Relaxed point defects in Al2BiAs (I-42d)

Each is one defect in a periodic cell, named by the atoms that it adds and removes. Nearby atoms may have rearranged, and its site needn't be the most stable one. Unless it was free, the lattice is the bulk crystal's, which may come from another functional.

One As vacancy (Al24As11Bi12, charge -3), relaxed in r2SCAN:
47
Lattice="3.0114 -9.0343 -5.9771 3.0114 9.0343 -5.9771 9.0343 -3.0114 5.9771" pbc="T T T"
Bi 6.019 0.009 -11.926
Bi 6.12 -2.908 -8.888
Bi 5.953 2.864 -8.793
Al 4.505 -4.621 -7.463
Al 7.284 -0.669 -7.283
Al 4.846 0.546 -7.143
Bi 8.935 -2.843 -6.095
As 6.013 -5.963 -5.989
Bi 3.15 2.829 -6.026
As 6.034 5.984 -5.981
Bi 8.927 2.934 -5.931
Bi 3.098 -2.923 -5.823
Al 7.033 0.966 -4.781
Al 4.933 -0.92 -4.73
Al 4.74 -7.452 -4.454
Al 13.326 -4.58 -4.464
Al 7.294 -4.391 -4.52
Al 10.778 -1.556 -4.472
Al 4.713 4.472 -4.454
As 5.959 -2.858 -3.095
As 6.067 2.882 -3.089
As 6.038 -9.01 -3.02
Bi 9.004 -5.955 -3.01
As 12.09 -3.053 -2.976
Bi 2.97 0.004 -2.971
Bi 9.046 0.004 -3.038
As 12.055 2.975 -2.971
Al 4.551 -4.289 -1.575
Al 7.448 4.275 -1.553
Al 10.543 -10.316 -1.488
Al 7.515 -7.7 -1.503
Al 10.585 -4.331 -1.468
Al 1.503 -1.728 -1.463
Al 7.548 -1.741 -1.539
Al 10.58 1.629 -1.478
Al 4.491 1.763 -1.521
As 9.038 -9.024 0.003
As 9.036 -3.023 0.005
Bi 6.016 0 -0.034
As 9.023 2.991 -0.035
Al 10.385 -7.581 1.546
Al 7.735 -4.578 1.465
Al 4.294 -1.507 1.482
Al 10.316 -1.465 1.513
Al 7.702 1.532 1.487
Bi 6.03 -3.026 2.981
As 9.011 0.06 2.997

One As vacancy (Al24As11Bi12, charge +1), relaxed in r2SCAN:
47
Lattice="3.0114 -9.0343 -5.9771 3.0114 9.0343 -5.9771 9.0343 -3.0114 5.9771" pbc="T T T"
Bi 5.983 -3.016 -9.02
Al 7.427 -1.209 -7.559
Al 4.675 1.185 -7.514
Al 4.518 -4.701 -7.447
As 6.046 -5.969 -5.968
Bi 8.965 -2.918 -6.01
Bi 3.084 2.909 -6.02
As 6.013 6.018 -5.988
Bi 3.144 -2.898 -5.906
Bi 8.892 2.886 -5.924
Al 4.771 -7.514 -4.532
Al 13.305 -4.507 -4.537
Al 10.78 -1.477 -4.505
Al 7.076 1.244 -4.511
Al 4.744 4.484 -4.512
Al 7.327 -4.471 -4.449
Al 4.912 -1.29 -4.425
As 6.018 -9.005 -3.007
Bi 3.067 -6.021 -3.023
Bi 9.045 -6 -2.964
As 6.04 -2.974 -2.956
As 12.058 -3.021 -2.988
Bi 9.008 -0.057 -2.984
As 5.987 2.965 -3.02
As 12.037 2.989 -3.003
Bi 9.016 6.026 -2.987
Bi 3.017 0.038 -2.944
Al 10.551 -10.306 -1.524
Al 7.508 -7.719 -1.483
Al 4.521 -4.302 -1.478
Al 10.563 -4.3 -1.459
Al 1.496 -1.748 -1.503
Al 10.536 1.697 -1.521
Al 7.492 4.291 -1.536
Al 7.544 -1.754 -1.423
Al 4.518 1.753 -1.448
As 9.06 -9.004 -0.027
As 9.031 -3.064 0.047
Bi 6.025 0.005 0.024
As 9.007 3 -0.03
Al 10.348 -7.496 1.481
Al 7.677 -4.571 1.502
Al 4.285 -1.515 1.495
Al 10.328 -1.515 1.505
Al 7.744 1.52 1.513
As 9.057 0.027 2.984
Bi 9.042 -2.993 5.947

One As vacancy (Al24As11Bi12, charge -1), relaxed in r2SCAN:
47
Lattice="3.0114 -9.0343 -5.9771 3.0114 9.0343 -5.9771 9.0343 -3.0114 5.9771" pbc="T T T"
Bi 6.027 -3.052 -9.074
Al 7.1 -0.934 -7.644
Al 4.919 0.886 -7.622
Al 4.527 -4.644 -7.454
Bi 8.866 -2.772 -6.1
Bi 3.191 2.739 -6.072
As 6.048 -5.929 -5.961
As 6.006 5.981 -5.987
Bi 3.259 -2.771 -5.872
Bi 8.797 2.794 -5.887
Al 10.776 -1.466 -4.55
Al 4.762 -7.458 -4.526
Al 13.293 -4.568 -4.539
Al 7.351 -4.395 -4.472
Al 4.734 4.416 -4.529
Al 5.123 -1.054 -4.329
Al 6.939 1.059 -4.344
As 12.048 -3.023 -3.067
As 5.982 -9.012 -3.041
Bi 3.014 -6.008 -3.029
Bi 9.034 -5.971 -2.968
As 6.001 2.972 -2.968
As 12.039 2.977 -2.977
Bi 9.008 6.029 -2.989
As 6.041 -2.977 -2.924
Bi 9.067 -0.063 -2.942
Bi 2.999 0.015 -2.904
Al 10.555 -10.301 -1.523
Al 7.466 -7.712 -1.512
Al 4.526 -4.334 -1.487
Al 10.603 -4.286 -1.467
Al 1.483 -1.732 -1.471
Al 10.602 1.613 -1.477
Al 7.455 4.338 -1.499
Al 7.582 -1.777 -1.417
Al 4.488 1.765 -1.439
As 9.076 -8.95 -0.051
As 9.001 2.97 -0.055
Bi 12.032 -12.026 0.001
Bi 6.018 -0.009 0.011
As 9.022 -3.109 0.08
Al 10.417 -7.427 1.453
Al 7.633 -4.637 1.51
Al 4.259 -1.517 1.482
Al 10.348 -1.53 1.52
Al 7.721 1.514 1.512
As 9.062 0.04 2.987

One As vacancy (Al24As11Bi12, charge -2, atomic moments summing to 0.4 μB), relaxed in r2SCAN:
47
Lattice="3.0114 -9.0343 -5.9771 3.0114 9.0343 -5.9771 9.0343 -3.0114 5.9771" pbc="T T T"
Bi 6.067 -2.993 -8.99
Bi 5.973 2.907 -8.865
Al 4.504 -4.636 -7.455
Al 7.205 -0.864 -7.493
Al 4.921 0.676 -7.296
Bi 8.911 -2.815 -6.079
Bi 3.008 -9.024 -5.97
As 6.019 -5.948 -5.97
Bi 3.166 2.784 -6.043
As 6.025 5.98 -5.992
Bi 8.863 2.874 -5.927
Bi 3.168 -2.854 -5.842
Al 5.039 -0.934 -4.604
Al 4.743 -7.46 -4.482
Al 13.311 -4.563 -4.498
Al 7.308 -4.392 -4.493
Al 10.79 -1.516 -4.491
Al 6.974 1.077 -4.54
Al 4.726 4.448 -4.497
As 6.018 -9.023 -3.04
Bi 9.007 -5.962 -2.984
As 12.093 -3.035 -2.992
As 5.984 -2.884 -3.042
Bi 2.992 0.013 -2.955
Bi 9.053 -0.019 -2.993
As 6.03 2.947 -3.009
As 12.051 2.973 -2.976
Bi 9.031 6.014 -2.999
Al 4.537 -4.301 -1.558
Al 10.547 -10.312 -1.507
Al 7.489 -7.721 -1.506
Al 10.593 -4.312 -1.467
Al 7.557 -1.756 -1.492
Al 1.502 -1.729 -1.478
Al 10.59 1.629 -1.476
Al 4.479 1.767 -1.478
Al 7.461 4.317 -1.517
As 9.055 -8.999 -0.018
As 9.024 -3.061 0.034
Bi 6.017 0.001 -0.02
As 9.012 2.987 -0.036
Al 10.403 -7.528 1.511
Al 7.69 -4.612 1.48
Al 4.287 -1.517 1.471
Al 10.322 -1.494 1.518
Al 7.702 1.53 1.5
As 9.026 0.054 2.991

One As vacancy (Al24As11Bi12, charge -4, atomic moments summing to 0.4 μB), relaxed in r2SCAN:
47
Lattice="3.0114 -9.0343 -5.9771 3.0114 9.0343 -5.9771 9.0343 -3.0114 5.9771" pbc="T T T"
Bi 6.032 -0.002 -11.927
Bi 6.099 -2.919 -8.879
As 9.003 -0.016 -8.939
Bi 5.955 2.9 -8.8
Al 4.493 -4.645 -7.455
Al 7.202 -0.783 -7.175
Al 4.943 0.682 -7.029
Bi 8.956 -2.886 -6.076
Bi 3.114 2.903 -6.062
As 6.006 -5.995 -5.979
As 12.038 -0.013 -5.96
As 6.043 5.995 -5.981
Bi 8.942 2.936 -5.909
Bi 3.085 -2.935 -5.833
Al 6.886 1.013 -4.919
Al 5.071 -1.027 -4.842
Al 7.309 -4.434 -4.506
Al 4.693 4.491 -4.46
Al 4.735 -7.473 -4.42
Al 13.314 -4.555 -4.442
Al 10.76 -1.565 -4.433
As 5.98 -2.9 -3.08
Bi 3.042 -0.037 -3.051
Bi 8.98 0.061 -3.105
As 6.051 2.9 -3.094
Bi 9.019 -5.982 -2.982
As 12.047 2.996 -2.975
Bi 9.039 6.002 -3.003
As 12.14 -2.997 -2.932
Al 4.581 -4.3 -1.553
Al 7.565 -1.723 -1.565
Al 10.539 -10.329 -1.481
Al 7.499 -7.725 -1.484
Al 10.613 -4.308 -1.477
Al 1.535 -1.71 -1.495
Al 10.531 1.656 -1.494
Al 4.482 1.754 -1.546
Al 7.427 4.277 -1.544
As 9.058 -2.994 -0.01
Bi 6.013 0 -0.039
As 9.006 3.016 -0.025
Al 7.755 -4.557 1.44
Al 10.369 -7.573 1.536
Al 4.283 -1.488 1.501
Al 10.359 -1.456 1.503
Al 7.707 1.524 1.488
As 9.014 0.034 2.996

One Bi vacancy (Al24As12Bi11, charge +3), relaxed in r2SCAN:
47
Lattice="3.0114 -9.0343 -5.9771 3.0114 9.0343 -5.9771 9.0343 -3.0114 5.9771" pbc="T T T"
Bi 6.087 -2.995 -8.976
As 9.057 -0.027 -8.964
Bi 5.963 2.99 -8.956
Al 4.491 -4.681 -7.461
Al 7.511 -1.239 -7.438
Al 4.513 1.239 -7.43
As 6.036 -5.988 -6.031
Bi 9.012 -2.995 -5.995
Bi 9.038 3 -5.957
As 6.015 0.003 -5.943
As 12.037 -0.01 -5.946
As 6.045 5.987 -5.927
Al 7.305 -4.481 -4.482
Al 4.722 -1.498 -4.458
Al 10.716 -1.523 -4.492
Al 7.316 1.501 -4.462
Al 4.723 4.456 -4.496
Al 5.032 -7.212 -4.206
Al 13.049 -4.826 -4.222
Bi 9.034 -6.013 -3.009
As 6.003 -3.007 -2.99
As 12.035 -2.994 -3.001
Bi 9.042 -0.002 -2.994
Bi 2.989 0.077 -2.973
As 6.022 3.006 -2.992
As 12.046 2.986 -3.002
Bi 9.044 5.947 -3
Al 10.242 -10.05 -1.79
Al 1.818 -2.003 -1.757
Al 7.538 -7.726 -1.487
Al 4.546 -4.325 -1.497
Al 10.518 -4.288 -1.5
Al 7.529 -1.726 -1.522
Al 4.559 1.73 -1.47
Al 10.572 1.673 -1.498
Al 7.47 4.31 -1.48
As 9.032 2.997 -0.077
Bi 12.043 -5.98 -0.007
As 9.023 -3.005 -0.029
Bi 6.041 -0.008 -0.027
Bi 12.042 -0.032 -0.001
Al 10.349 -7.511 1.446
Al 7.795 -4.519 1.454
Al 4.347 -1.486 1.476
Al 10.278 -1.51 1.461
Al 7.732 1.516 1.461
As 9.052 0.028 2.97

One Bi vacancy (Al24As12Bi11, charge -3), relaxed in r2SCAN:
47
Lattice="3.0114 -9.0343 -5.9771 3.0114 9.0343 -5.9771 9.0343 -3.0114 5.9771" pbc="T T T"
Bi 5.936 -2.855 -9.182
Al 4.547 -4.671 -7.594
Al 7.504 -1.294 -7.559
Al 4.501 1.29 -7.565
As 5.986 -6.007 -6.064
Bi 9.031 -3.015 -6.032
As 5.976 -0.017 -5.996
Bi 3.016 2.986 -5.983
As 6.027 6.027 -5.928
Al 4.329 -7.84 -5.254
Al 13.722 -4.155 -5.254
Al 7.289 -4.541 -4.53
Al 10.772 -1.496 -4.49
Al 7.306 1.482 -4.522
Al 4.732 4.531 -4.453
Al 4.667 -1.489 -4.431
As 5.876 -8.975 -3.151
Bi 3.074 -6.134 -3.151
As 12.182 -3.063 -3.194
Bi 9.043 -6.025 -3.007
As 6.016 -3.026 -2.994
Bi 9.014 -0.027 -2.988
As 6.033 2.982 -3.007
Bi 2.886 -0.084 -2.811
Al 7.476 -7.79 -1.56
Al 10.629 -4.262 -1.585
Al 4.456 -4.337 -1.531
Al 4.5 1.716 -1.522
Al 10.536 1.731 -1.514
Al 7.578 4.262 -1.522
Al 7.509 -1.735 -1.45
Al 10.867 -10.623 -0.752
Al 1.184 -1.384 -0.758
As 9.042 -8.99 0.033
Bi 6.049 -6.004 0.014
Bi 12.04 -6.024 -0.016
As 9.077 -3.026 -0.01
As 9.072 3.001 0.009
Bi 6.009 -0.001 0.054
Al 10.283 -7.467 1.608
Al 7.785 -4.499 1.579
Al 4.316 -1.557 1.621
Al 10.336 -1.514 1.572
Al 7.813 1.452 1.563
As 8.997 -0.132 3.143
As 9.107 -5.874 3.182
Bi 6.185 -2.933 3.184

One Bi vacancy (Al24As12Bi11, charge +1), relaxed in r2SCAN:
47
Lattice="3.0114 -9.0343 -5.9771 3.0114 9.0343 -5.9771 9.0343 -3.0114 5.9771" pbc="T T T"
Bi 6.056 -2.981 -9.002
As 8.979 -0.023 -9.022
Bi 5.986 2.969 -9.009
Al 4.497 -4.706 -7.503
Al 7.517 -1.282 -7.452
Al 4.509 1.273 -7.465
As 5.987 -6.044 -6.033
Bi 9.012 -3.032 -5.981
As 5.995 -0.009 -5.957
As 12.051 0.012 -5.952
Bi 3.016 3.01 -5.986
As 6.006 6.047 -5.947
Al 4.643 -7.591 -4.614
Al 13.417 -4.508 -4.57
Al 7.275 -4.547 -4.484
Al 10.74 -1.505 -4.491
Al 7.315 1.496 -4.488
Al 4.748 4.502 -4.483
Al 4.711 -1.519 -4.448
As 12.109 -3.002 -3.073
Bi 9.042 -6.022 -3.012
As 6.02 -3.018 -2.989
Bi 9.039 -0.003 -2.993
As 6.033 3.003 -2.998
Bi 9.078 5.993 -2.958
Bi 2.969 0.008 -2.938
Al 7.514 -7.747 -1.559
Al 10.583 -4.302 -1.55
Al 4.5 -4.305 -1.53
Al 7.539 -1.73 -1.494
Al 4.528 1.725 -1.514
Al 10.553 1.72 -1.514
Al 7.518 4.29 -1.492
Al 10.545 -10.351 -1.436
Al 1.423 -1.562 -1.301
Bi 6.027 -6.021 -0.002
Bi 12.046 -6.008 -0.006
As 9.072 -3.02 -0.041
Bi 6.042 0.009 -0.01
As 9.064 3.012 -0.022
Al 10.319 -7.471 1.528
Al 7.791 -4.516 1.48
Al 4.336 -1.497 1.509
Al 10.334 -1.515 1.484
Al 7.762 1.495 1.52
As 9.045 -0.056 3.023
As 9.063 -5.937 3.077

One Bi vacancy (Al24As12Bi11, charge -1), relaxed in r2SCAN:
47
Lattice="3.0114 -9.0343 -5.9771 3.0114 9.0343 -5.9771 9.0343 -3.0114 5.9771" pbc="T T T"
Bi 5.899 -2.785 -9.22
Al 4.495 -4.689 -7.607
Al 7.488 -1.302 -7.544
Al 4.494 1.303 -7.523
As 5.998 -6.02 -6.094
Bi 9.009 -3.015 -6.022
As 6.001 0.001 -6.01
As 12.033 0.034 -5.867
Al 4.731 -8.011 -5.056
Al 13.304 -4.021 -4.963
Al 7.306 -4.573 -4.531
Al 4.749 -1.536 -4.503
Al 7.285 1.519 -4.515
Al 4.688 4.595 -4.499
Al 10.656 -1.443 -4.436
Bi 3.096 -6.241 -3.211
As 6 -9.063 -3.069
As 6.004 3.057 -3.05
Bi 9.043 -6.049 -2.994
As 6.048 -3.043 -3.018
As 12.006 -2.978 -3.044
Bi 3.063 0.018 -3.004
Bi 8.978 0.069 -2.935
Bi 9.091 5.983 -2.916
Al 4.521 -4.407 -1.605
Al 4.551 1.767 -1.551
Al 7.53 -7.792 -1.525
Al 10.549 -4.295 -1.513
Al 7.506 -1.727 -1.463
Al 10.561 1.813 -1.478
Al 7.518 4.25 -1.505
Al 1.638 -1.236 -1.024
Al 10.476 -10.799 -0.914
Bi 6.07 -6.033 0.018
Bi 12.04 -6.031 -0.013
As 3.063 -3.03 -0.015
As 9.045 -3.015 0.004
Bi 6.016 0.016 0.023
Bi 12.029 0.016 -0.009
As 9.025 3.019 0.045
Al 4.355 -1.571 1.544
Al 10.309 -1.501 1.547
Al 10.347 -7.464 1.642
Al 7.821 -4.532 1.566
Al 7.789 1.402 1.617
As 9.177 -5.811 3.233
As 8.952 -0.235 3.215

One Bi vacancy (Al24As12Bi11, charge -2, atomic moments summing to 0.4 μB), loosely relaxed in r2SCAN:
47
Lattice="3.0114 -9.0343 -5.9771 3.0114 9.0343 -5.9771 9.0343 -3.0114 5.9771" pbc="T T T"
Bi 5.923 -2.808 -9.209
Al 4.524 -4.675 -7.624
Al 7.502 -1.28 -7.566
Al 4.489 1.295 -7.535
As 5.986 -6.014 -6.099
Bi 9.013 -3.011 -6.034
As 5.992 -0.008 -6.008
As 12.064 0.009 -5.901
Al 4.439 -7.91 -5.227
Al 13.409 -4.09 -5.007
Al 7.294 -4.569 -4.543
Al 4.719 -1.526 -4.484
Al 10.703 -1.467 -4.46
Al 7.294 1.508 -4.523
Al 4.713 4.573 -4.491
As 5.909 -8.998 -3.153
Bi 3.068 -6.187 -3.175
As 12.044 -3.021 -3.076
Bi 9.04 -6.051 -3.009
As 6.037 -3.044 -3.014
Bi 8.991 0.03 -2.96
As 6.021 3.035 -3.037
Bi 3.006 -0.022 -2.943
Al 7.508 -7.813 -1.558
Al 4.503 -4.383 -1.57
Al 10.559 -4.298 -1.521
Al 7.507 -1.733 -1.462
Al 4.536 1.748 -1.54
Al 10.547 1.781 -1.49
Al 7.555 4.275 -1.524
Al 1.477 -1.319 -0.974
Al 10.789 -10.777 -0.702
Bi 6.076 -6.027 0.016
Bi 12.037 -6.045 -0.014
As 3.073 -3.02 0.021
As 9.051 -3.017 0.006
Bi 6.012 0.003 0.033
Bi 12.042 0.003 -0.012
As 9.027 3.004 0.028
Al 10.304 -7.471 1.628
Al 7.786 -4.493 1.589
Al 4.351 -1.555 1.602
Al 10.322 -1.493 1.553
Al 7.806 1.412 1.587
As 9.138 -5.837 3.208
Bi 6.171 -2.95 3.181
As 8.981 -0.185 3.177

One Bi vacancy (Al24As12Bi11, charge -4, atomic moments summing to 0.4 μB), loosely relaxed in r2SCAN:
47
Lattice="3.0114 -9.0343 -5.9771 3.0114 9.0343 -5.9771 9.0343 -3.0114 5.9771" pbc="T T T"
Bi 5.951 -2.859 -9.162
Al 4.551 -4.685 -7.595
Al 4.501 1.294 -7.564
Al 7.531 -1.305 -7.539
As 5.936 -6.058 -6.043
Bi 9.022 -3.037 -5.995
As 5.981 -0.019 -5.994
Bi 3.03 3.002 -5.99
As 12.093 -0.022 -5.949
Al 4.217 -7.951 -5.24
Al 13.831 -4.05 -5.204
Al 7.259 -4.582 -4.523
Al 10.785 -1.515 -4.468
Al 7.306 1.487 -4.52
Al 4.744 4.555 -4.459
Al 4.656 -1.488 -4.436
Bi 3.083 -6.148 -3.162
As 5.906 -8.977 -3.102
As 12.152 -3.078 -3.134
Bi 9.036 -6.039 -2.993
As 6.001 -3.033 -2.993
Bi 9.02 -0.018 -2.981
As 6.039 2.998 -3.005
Bi 2.883 -0.069 -2.83
Al 10.594 -4.249 -1.552
Al 7.515 -7.853 -1.533
Al 4.437 -4.343 -1.525
Al 7.49 -1.725 -1.453
Al 4.485 1.732 -1.524
Al 10.543 1.758 -1.511
Al 7.591 4.282 -1.516
Al 10.939 -10.678 -0.809
Al 1.135 -1.345 -0.807
Bi 6.055 -6.025 -0.01
Bi 12.029 -6.034 -0.017
As 3.004 -2.976 0.029
As 9.043 -3.015 0.007
As 9.122 3.077 0.013
Bi 6.007 0.029 0.052
Al 7.846 1.514 1.517
Al 10.279 -7.503 1.594
Al 7.759 -4.517 1.573
Al 4.314 -1.546 1.621
Al 10.331 -1.485 1.557
As 9.106 -5.901 3.13
As 8.986 -0.078 3.082
Bi 6.183 -2.927 3.167

One Al vacancy (Al23As12Bi12, charge -3), relaxed in r2SCAN:
47
Lattice="3.0114 -9.0343 -5.9771 3.0114 9.0343 -5.9771 9.0343 -3.0114 5.9771" pbc="T T T"
Bi 5.999 -2.955 -8.983
Al 4.597 1.376 -7.568
Al 4.6 -4.752 -7.46
Al 7.624 -1.273 -7.499
As 6.029 -0.006 -6.017
Bi 3.019 2.996 -5.987
As 5.921 -6.121 -5.949
Bi 9.02 -3.047 -5.932
Bi 3.23 -8.825 -5.713
Al 13.387 -4.431 -4.605
Al 7.229 -4.606 -4.548
Al 4.722 -1.496 -4.505
Al 10.79 -1.518 -4.494
Al 7.321 1.515 -4.528
Al 4.723 4.556 -4.482
Bi 3.216 -6.184 -3.232
As 5.937 -8.949 -3.031
Bi 8.983 -6.058 -2.974
As 5.997 -3.041 -3.012
As 12.063 -3.022 -2.993
Bi 3.008 -0.013 -2.951
Bi 9.029 -0.013 -3
As 6.032 3.013 -3.021
Al 4.391 -4.351 -1.573
Al 7.496 -7.88 -1.506
Al 10.542 -4.322 -1.512
Al 7.481 -1.729 -1.496
Al 10.535 1.729 -1.49
Al 4.469 1.82 -1.474
Al 7.532 4.31 -1.503
Al 10.623 -10.404 -1.387
Al 1.397 -1.645 -1.373
Bi 6.029 -6.021 -0.074
As 9.08 -9.025 0.029
Bi 12.03 -6.058 0.001
As 3.011 -2.991 -0.001
As 9.025 -3.017 -0.014
Bi 5.963 0.002 0.003
As 9.018 3 0.005
Al 7.715 -4.528 1.489
Al 10.319 -1.509 1.515
Al 7.723 1.487 1.509
Al 10.369 -7.578 1.633
Al 4.225 -1.466 1.592
As 9.021 -5.991 3.005
Bi 6.043 -2.983 2.994
As 9.028 0 3.011

One Al vacancy (Al23As12Bi12, charge -2, atomic moments summing to 0.6 μB), relaxed in r2SCAN:
47
Lattice="3.0114 -9.0343 -5.9771 3.0114 9.0343 -5.9771 9.0343 -3.0114 5.9771" pbc="T T T"
Bi 6 -2.953 -8.994
Al 4.613 -4.759 -7.474
Al 7.614 -1.288 -7.49
Al 4.547 1.267 -7.52
As 6.027 -0.035 -5.986
Bi 3.039 3.013 -6.001
As 5.892 -6.125 -5.922
Bi 9.027 -3.052 -5.935
Bi 3.22 -8.774 -5.684
Al 7.236 -4.61 -4.56
Al 13.388 -4.434 -4.613
Al 4.706 -1.512 -4.481
Al 10.781 -1.52 -4.497
Al 7.302 1.51 -4.507
Al 4.734 4.558 -4.476
Bi 3.099 -6.173 -3.129
As 5.929 -8.951 -3.008
Bi 8.982 -6.062 -2.987
As 6.019 -3.041 -3.019
As 12.039 -3.049 -3.004
Bi 9.027 -0.014 -3.003
As 6.02 3.015 -3.008
Bi 3.007 0.012 -2.949
Al 7.503 -7.866 -1.513
Al 4.493 -4.351 -1.546
Al 10.519 -4.33 -1.518
Al 7.484 -1.722 -1.492
Al 10.537 1.726 -1.507
Al 4.456 1.833 -1.456
Al 7.535 4.312 -1.51
Al 10.63 -10.39 -1.415
Al 1.427 -1.62 -1.373
As 9.069 -9.041 0.008
Bi 6.047 -6.045 -0.033
Bi 12.049 -6.047 -0.03
As 3.013 -3.002 -0.018
As 9.024 -3.014 -0.019
Bi 5.965 0.018 -0.004
As 9.028 3.003 -0.008
Al 10.353 -7.551 1.531
Al 7.736 -4.518 1.495
Al 10.325 -1.51 1.497
Al 7.732 1.494 1.499
Al 4.225 -1.448 1.561
As 9.055 -5.992 3.017
Bi 6.044 -2.977 2.989
As 9.043 0.009 2.991

One interstitial As atom (Al24As13Bi12, charge +1), loosely relaxed in r2SCAN:
49
Lattice="3.0114 -9.0343 -5.9771 3.0114 9.0343 -5.9771 9.0343 -3.0114 5.9771" pbc="T T T"
Bi 6.066 -3.068 -8.991
As 8.955 -0.041 -8.975
Al 4.441 -4.69 -7.539
Al 7.511 -1.363 -7.456
Al 4.544 1.255 -7.486
As 5.865 -5.945 -5.993
As 6.053 -0.011 -5.993
As 12.049 -0.023 -5.988
Bi 3.066 2.973 -5.996
Bi 9 3.05 -5.96
As 6.006 6.023 -5.988
Bi 9.042 -3.048 -5.911
As 9.122 -6.467 -5.31
Al 4.692 -7.497 -4.48
Al 13.467 -4.501 -4.495
Al 7.058 -4.368 -4.47
Al 10.795 -1.528 -4.475
Al 4.628 -1.357 -4.494
Al 7.305 1.495 -4.48
Al 4.784 4.473 -4.489
Bi 3.002 -6.001 -2.985
As 12.082 -3.053 -3.032
As 5.896 -2.808 -2.966
Bi 9.136 0.072 -3.033
Bi 2.976 0.155 -2.972
As 6.068 2.984 -2.961
Bi 8.991 5.919 -2.92
Bi 8.542 -5.836 -2.707
Al 7.64 -1.661 -1.591
Al 10.822 1.726 -1.637
Al 10.473 -10.345 -1.544
Al 4.503 -4.251 -1.507
Al 10.538 -4.274 -1.54
Al 1.548 -1.668 -1.524
Al 7.369 -7.9 -1.385
Al 4.493 1.85 -1.399
Al 7.532 4.134 -1.333
As 9.409 3.015 -0.159
Bi 12.047 -5.965 -0.068
As 9.022 -2.978 -0.045
Bi 5.872 -0.162 -0.041
Al 8.146 1.411 1.15
Al 10.391 -7.519 1.408
Al 7.753 -4.478 1.48
Al 10.274 -1.452 1.467
Al 4.236 -1.618 1.615
As 9.177 -5.958 2.855
As 8.948 0.025 2.957
Bi 9.055 -2.961 5.922

One interstitial As atom (Al24As13Bi12, charge +3), relaxed in r2SCAN:
49
Lattice="3.0114 -9.0343 -5.9771 3.0114 9.0343 -5.9771 9.0343 -3.0114 5.9771" pbc="T T T"
Bi 6.008 -3.086 -9.013
As 8.965 -0.058 -8.96
Al 4.524 -4.717 -7.456
Al 7.407 -1.323 -7.533
Al 4.552 1.307 -7.487
Bi 9.039 -2.937 -5.956
As 6.019 -0.005 -5.998
Bi 3.031 3.015 -6.001
Bi 3.01 9.011 -5.959
As 6.023 -6.005 -5.912
As 9.025 -5.993 -5.807
Al 7.363 1.478 -4.56
Al 4.705 -7.551 -4.453
Al 13.343 -4.521 -4.461
Al 4.696 -1.451 -4.505
Al 4.761 4.502 -4.516
Al 7.196 -4.381 -4.414
Al 10.838 -1.488 -4.444
Bi 3.008 -5.986 -3.017
As 12.094 -3 -2.995
Bi 2.959 -0.009 -3.003
Bi 9.064 0.01 -3.039
As 6.102 3.005 -3.048
Bi 8.947 -5.997 -2.877
As 5.955 -2.902 -2.945
Al 4.505 1.694 -1.584
Al 7.617 4.351 -1.589
Al 10.564 -10.343 -1.451
Al 7.424 -7.884 -1.456
Al 4.498 -4.285 -1.509
Al 10.613 -4.222 -1.486
Al 1.487 -1.729 -1.474
Al 7.602 -1.703 -1.547
Al 10.556 1.705 -1.527
Bi 6.065 -5.981 -0.055
As 9.044 -9.041 -0.018
Bi 12.019 -6.03 0.006
As 3.008 -3.019 -0.021
As 9.046 -2.993 -0.024
Bi 6.013 -0.074 0.037
As 9.025 2.965 0.041
Al 10.283 -7.515 1.502
Al 7.785 -4.512 1.467
Al 4.22 -1.548 1.527
Al 10.334 -1.483 1.466
Al 7.794 1.403 1.576
Bi 6.091 -2.952 2.931
As 9.023 -5.995 2.988
As 9.072 -0.051 3.049

One interstitial As atom (Al24As13Bi12, charge -1), loosely relaxed in r2SCAN:
49
Lattice="3.0114 -9.0343 -5.9771 3.0114 9.0343 -5.9771 9.0343 -3.0114 5.9771" pbc="T T T"
Bi 6.017 -2.943 -8.898
Al 4.802 0.932 -7.667
Al 4.462 -4.721 -7.447
Al 7.548 -1.244 -7.425
Bi 3.934 3.279 -6.974
As 6.066 -6.005 -6.026
Bi 8.996 -2.965 -5.921
Bi 15.025 -3.038 -5.95
As 6.107 -0.06 -5.867
Bi 9.005 3.066 -5.922
As 11.957 0.026 -5.837
Al 4.891 -7.633 -4.612
Al 4.565 4.5 -4.601
Al 13.267 -4.582 -4.496
Al 7.283 -4.505 -4.442
Al 4.7 -1.519 -4.448
Al 10.7 -1.495 -4.363
Al 7.306 1.561 -4.419
Bi 3.222 -6.094 -3.168
As 5.93 3.08 -3.063
As 12.024 -3.093 -2.999
Bi 2.973 0.053 -3.037
As 6.065 -9.012 -2.94
Bi 9.016 -6.006 -2.944
As 5.977 -3.012 -2.947
Bi 9 0.029 -2.881
As 11.931 3.038 -2.898
Bi 9.003 6.076 -2.939
Al 4.526 1.751 -1.552
Al 4.454 -4.288 -1.451
Al 1.489 -1.685 -1.508
Al 7.472 -1.712 -1.458
Al 7.385 4.39 -1.522
Al 7.513 -7.692 -1.412
Al 10.534 -4.308 -1.428
Al 10.427 -10.303 -1.323
Al 10.461 1.684 -1.273
As 9.001 -2.993 0.004
As 2.99 -2.916 0.047
Bi 6.011 0.062 0.007
As 8.863 3.098 -0.048
Bi 11.982 -6.057 0.094
As 11.064 0.663 0.936
Al 10.172 -1.455 1.55
Al 4.323 -1.447 1.513
Al 7.749 1.53 1.531
Al 7.728 -4.453 1.555
Al 10.254 -7.56 1.682
As 8.867 -0.01 3.145
